Relaxed surfaces of Tl3KZn2B4O10 (P1)

Miller indices refer to the conventional cell with roughly a = 11.0 Å, b = 5.6 Å, c = 6.3 Å, alpha = 105.8°, beta = 110.8°, gamma = 106.7°. A slab's termination, or an adsorbate's site, needn't be the most stable one. Unless it was free, the lattice is the bulk crystal's, which may come from another functional.

A (001) slab (8 B, 2 K, 20 O, 6 Tl and 4 Zn atoms), relaxed in r2SCAN with the first 16 atoms held:
40
Lattice="5.5588 0 0 -2.5277 10.5402 0 0 0 25.0206" pbc="T T F"
O 1.783 2.623 10.317
B 0.621 3.318 10.269
B 2.355 8.587 10.421
O 3.573 8.112 10.775
O -0.499 2.847 10.9
O 1.231 7.939 10.889
Tl 2.576 5.91 11.597
Tl 0.815 0.686 11.726
Tl 0.559 8.888 13.295
K 4.585 3.588 13.5
O 2.102 6.951 13.978
O 1.857 3.797 14.095
O 0.701 1.712 14.164
O 3.001 9.128 14.198
B 3.091 7.802 14.426
B 1.764 2.504 14.478
Tl 2.523 6.156 7.834
K 0.932 0.946 8.095
O 3.837 1.09 8.569
O 3.922 4.328 8.615
O -0.587 6.431 8.666
O 0.012 9.646 8.773
B -0.569 5.108 8.958
B 1.138 10.35 8.991
Zn 3.567 2.699 9.604
O 0.579 4.537 9.55
O 2.268 9.746 9.641
Zn -0.362 8.04 9.712
Zn 1.617 5.42 15.113
O -1.338 7.261 15.083
O 2.879 1.983 15.218
Zn 0.287 0.174 15.265
O -0.168 5.292 15.798
B -1.318 6.022 15.752
B 2.998 0.772 15.928
O 1.917 0.027 16.289
O 4.234 0.35 16.309
O 3.122 5.527 16.353
Tl 0.718 8.686 17.029
Tl 4.254 3.516 17.233

A (01-1) slab (12 B, 3 K, 30 O, 9 Tl and 6 Zn atoms), relaxed in r2SCAN with the first 20 atoms held:
60
Lattice="7.1613 0 0 1.5855 9.4442 0 0 0 28.9125" pbc="T T F"
Zn 7.19 4.621 12.599
Zn 4.243 9.316 12.558
O 7.155 2.749 13.083
O 4.153 7.415 13.076
O 4.462 0.277 13.232
O 5.613 5.56 13.212
O 1.707 5.148 13.466
B 5.329 6.842 13.515
O 1.327 0.838 13.593
B 1.081 2.165 13.662
O 6.197 7.586 14.337
B 6.313 8.993 14.361
Tl 4.943 2.551 14.527
O 1.963 2.951 14.46
B 2.168 4.337 14.481
Tl 2.164 7.251 14.806
O 5.093 0.167 15.51
O 2.882 4.897 15.487
K 2.183 0.701 16.255
Tl 6.419 5.303 16.355
O 4.388 3.123 8.036
O 2.645 5.861 7.965
Zn 6.698 0.01 8.177
Zn 4.209 4.974 8.171
O 8.231 7.591 8.268
B 2.293 7.022 8.516
O 1.34 0.427 8.593
B 5.343 2.464 8.716
O 5.37 1.108 8.76
O 5.774 5.449 9.115
Tl 2.178 2.572 9.457
O 6.303 3.128 9.544
O 3.161 7.654 9.477
B 3.348 9.041 9.605
B 6.499 4.496 9.777
Tl 6.634 7.377 10.191
O 2.288 0.148 10.724
O 7.404 4.898 10.71
K 6.459 0.951 11.371
Tl 3.476 5.554 11.407
Zn 7.123 9.191 17.292
Zn 2.89 4.483 17.356
O 2.905 2.614 17.887
O 7.11 7.305 17.862
O 0.175 0.251 17.979
O 1.313 5.378 18.164
O 4.516 5.042 18.314
B 1.13 6.732 18.252
O 4.224 0.697 18.41
B 4.009 2.033 18.431
O 2.125 7.492 18.865
B 2.01 8.893 19.087
O 4.945 2.815 19.175
Tl 0.782 2.202 19.35
B 5.096 4.217 19.259
Tl 4.933 7.096 19.614
O 5.833 4.743 20.259
O 2.136 9.401 20.315
Tl 0.961 5.063 20.706
K 5.235 0.641 20.832

A (21-2) slab (16 B, 4 K, 40 O, 12 Tl and 8 Zn atoms), relaxed in r2SCAN with the first 34 atoms held:
80
Lattice="10.7535 0 0 3.3846 10.5546 0 0 0 28.1492" pbc="T T F"
Tl 8.165 1.933 11.828
B 8.842 6.083 12.182
B 1.733 0.634 12.271
O 2.635 1.643 12.433
O 9.683 7.132 12.491
Zn 4.51 1.246 12.701
O 11.441 4.726 12.718
Zn 11.591 6.688 12.719
O 9.036 4.833 12.801
O 5.358 9.922 12.881
O 7.782 9.86 12.957
B 10.262 4.334 13.293
B 6.556 9.348 13.327
K 13.29 9.783 13.474
Tl 6.086 4.633 13.568
O 6.523 8.233 14.095
O 5.255 2.234 14.189
O 10.258 3.475 14.341
Tl 2.077 3.262 14.452
O 12.145 7.313 14.474
Tl 9 8.45 14.675
B 6.292 2.046 15.029
B 2.568 7.152 15.118
O 7.134 3.095 15.338
O 3.47 8.16 15.28
Zn 5.345 7.764 15.548
O 8.892 0.69 15.565
O 6.486 0.797 15.648
Zn 9.042 2.652 15.566
O 2.808 5.885 15.728
O 5.232 5.823 15.804
B 7.713 0.298 16.14
B 4.007 5.311 16.174
K 10.74 5.746 16.321
Tl 7.341 1.883 7.766
K 3.599 6.915 7.923
O 10.26 10.323 8.673
O 3.07 4.676 8.841
O 8.963 0.633 9.403
B 11.377 10.179 9.369
B 4.226 4.535 9.45
O 5.175 5.566 9.548
O 3.177 8.68 9.81
O 6.918 3.207 10.049
O 4.505 3.305 10.149
O 11.576 9.028 10.193
Zn 13.942 10.545 10.153
Zn 6.813 5.092 10.328
B 5.688 2.681 10.481
B 12.754 8.325 10.467
K 1.718 3.39 10.641
Tl 8.701 8.852 10.617
O 5.734 1.574 11.251
O 7.867 6.262 11.253
O 12.802 7.37 11.41
O 0.587 0.836 11.563
Tl 4.606 7.235 11.675
Tl 3.503 0.699 16.499
O 3.946 4.232 16.999
O 5.965 8.908 16.968
O 9.524 3.462 17.235
O 11.077 9.959 17.163
B 7.021 8.58 17.737
Tl 13.705 9.57 17.703
B 10.646 3.158 17.907
Zn 9.665 9.105 17.925
Zn 2.547 3.658 18.013
Tl 6.785 4.077 17.973
O 7.318 7.263 18.036
O 10.986 1.829 18.191
O 7.849 9.612 18.191
O 11.514 4.178 18.297
O 9.709 7.291 18.42
B 8.469 6.702 18.629
O 2.603 1.899 18.72
B 1.357 1.285 18.853
O 8.365 5.558 19.312
O 1.244 0.124 19.499
Tl 10.537 5.561 20.259
Tl 3.387 0.047 20.451
